Relaxed crystal structures

AgInGeS4 (I-4), relaxed in r2SCAN:
{"group": "I-4", "cell": {"a": 5.605, "c": 10.489}, "sites": [["Ag", "2a", 0, 0, 0], ["In", "2c", 0, 0.5, 0.25], ["Ge", "2b", 0, 0, 0.5], ["S", "8g", 0.2069, 0.2428, 0.6278]]}

Sr2AgBiS4 (Cmmm), relaxed in r2SCAN:
{"group": "Cmmm", "cell": {"a": 11.777, "b": 8.265, "c": 4.143}, "sites": [["Ag", "2a", 0, 0, 0], ["Bi", "2b", 0.5, 0, 0], ["Sr", "4f", 0.25, 0.25, 0.5], ["S", "4g", 0.2568, 0, 0], ["S", "4j", 0, 0.2537, 0.5]]}

NaSr2BiS4 (Cmmm), relaxed in r2SCAN:
{"group": "Cmmm", "cell": {"a": 11.867, "b": 8.439, "c": 4.168}, "sites": [["Na", "2a", 0, 0, 0], ["Bi", "2b", 0.5, 0, 0], ["Sr", "4f", 0.25, 0.25, 0.5], ["S", "4g", 0.2583, 0, 0], ["S", "4j", 0, 0.2641, 0.5]]}

NaAgSc2S4 (R-3m), relaxed in r2SCAN:
{"group": "R-3m", "cell": {"a": 3.767, "c": 38.687}, "sites": [["Ag", "3a", 0, 0, 0], ["Na", "3b", 0, 0, 0.5], ["Sc", "6c", 0, 0, 0.2516], ["S", "6c", 0, 0, 0.3783], ["S", "6c", 0, 0, 0.1186]]}

NaAgSc2S4 (C2/m), relaxed in r2SCAN:
{"group": "C2/m", "cell": {"a": 13.105, "b": 3.762, "c": 6.503, "beta": 99.57}, "sites": [["Ag", "2a", 0, 0, 0], ["Na", "2d", 0, 0.5, 0.5], ["Sc", "4i", 0.2498, 0, 0.7505], ["S", "4i", 0.1401, 0, 0.378], ["S", "4i", 0.639, 0, 0.8812]]}

LiY2AgS4 (C2/m), relaxed in r2SCAN:
{"group": "C2/m", "cell": {"a": 12.616, "b": 3.96, "c": 6.841, "beta": 101.5}, "sites": [["Ag", "2a", 0, 0, 0], ["Li", "2d", 0, 0.5, 0.5], ["Y", "4i", 0.2566, 0, 0.7531], ["S", "4i", 0.1252, 0, 0.3799], ["S", "4i", 0.6302, 0, 0.8639]]}
